Relaxed structures from a DFT study of gaseous InH2(NEtMe); name: (ethylmethylamido)dihydridoindium

They can include metastable forms and fragments. An ion may have rearranged or come apart. Learned potentials proposed many of the starting structures.

The neutral form of InH2(NEtMe) (3 C, 10 H, 1 In and 1 N atoms, singlet), relaxed in ωB97X-D3(BJ):
15
pbc="F F F"
In -0.608 1.026 1.716
H -2.281 1.318 1.539
H 0.396 1.474 3.036
C -1.528 -0.266 -1.175
C -0.04 -0.483 -0.953
N 0.447 0.053 0.302
C 1.868 -0.175 0.475
H -1.779 0.808 -1.183
H -2.126 -0.746 -0.383
H -1.842 -0.692 -2.14
H 0.177 -1.571 -1.002
H 0.522 -0.03 -1.797
H 2.218 0.237 1.434
H 2.461 0.302 -0.332
H 2.116 -1.255 0.463

The cation of InH2(NEtMe) (3 C, 10 H, 1 In and 1 N atoms, charge +1, doublet), relaxed in ωB97X-D3(BJ):
15
pbc="F F F"
In -0.887 0.994 1.691
H -1.739 -0.199 2.513
H -0.531 2.617 1.439
C -1.386 0.149 -1.183
C 0.004 -0.434 -0.969
N 0.509 -0.117 0.346
C 1.864 -0.505 0.636
H -1.375 1.251 -1.121
H -2.112 -0.272 -0.463
H -1.772 -0.101 -2.181
H 0.003 -1.537 -1.075
H 0.726 -0.064 -1.722
H 2.069 -0.454 1.715
H 2.551 0.19 0.116
H 2.075 -1.52 0.259

The anion of InH2(NEtMe) (3 C, 10 H, 1 In and 1 N atoms, charge -1, doublet), relaxed in ωB97X-D3(BJ):
15
pbc="F F F"
In -0.691 0.45 2.004
H -2.214 1.312 1.654
H 0.406 1.377 3.068
C -1.498 -0.19 -1.26
C -0.053 -0.528 -0.908
N 0.45 0.245 0.198
C 1.846 -0.04 0.41
H -1.601 0.89 -1.455
H -2.176 -0.438 -0.429
H -1.829 -0.748 -2.155
H 0.02 -1.632 -0.724
H 0.581 -0.349 -1.81
H 2.233 0.54 1.265
H 2.461 0.228 -0.481
H 2.063 -1.118 0.62
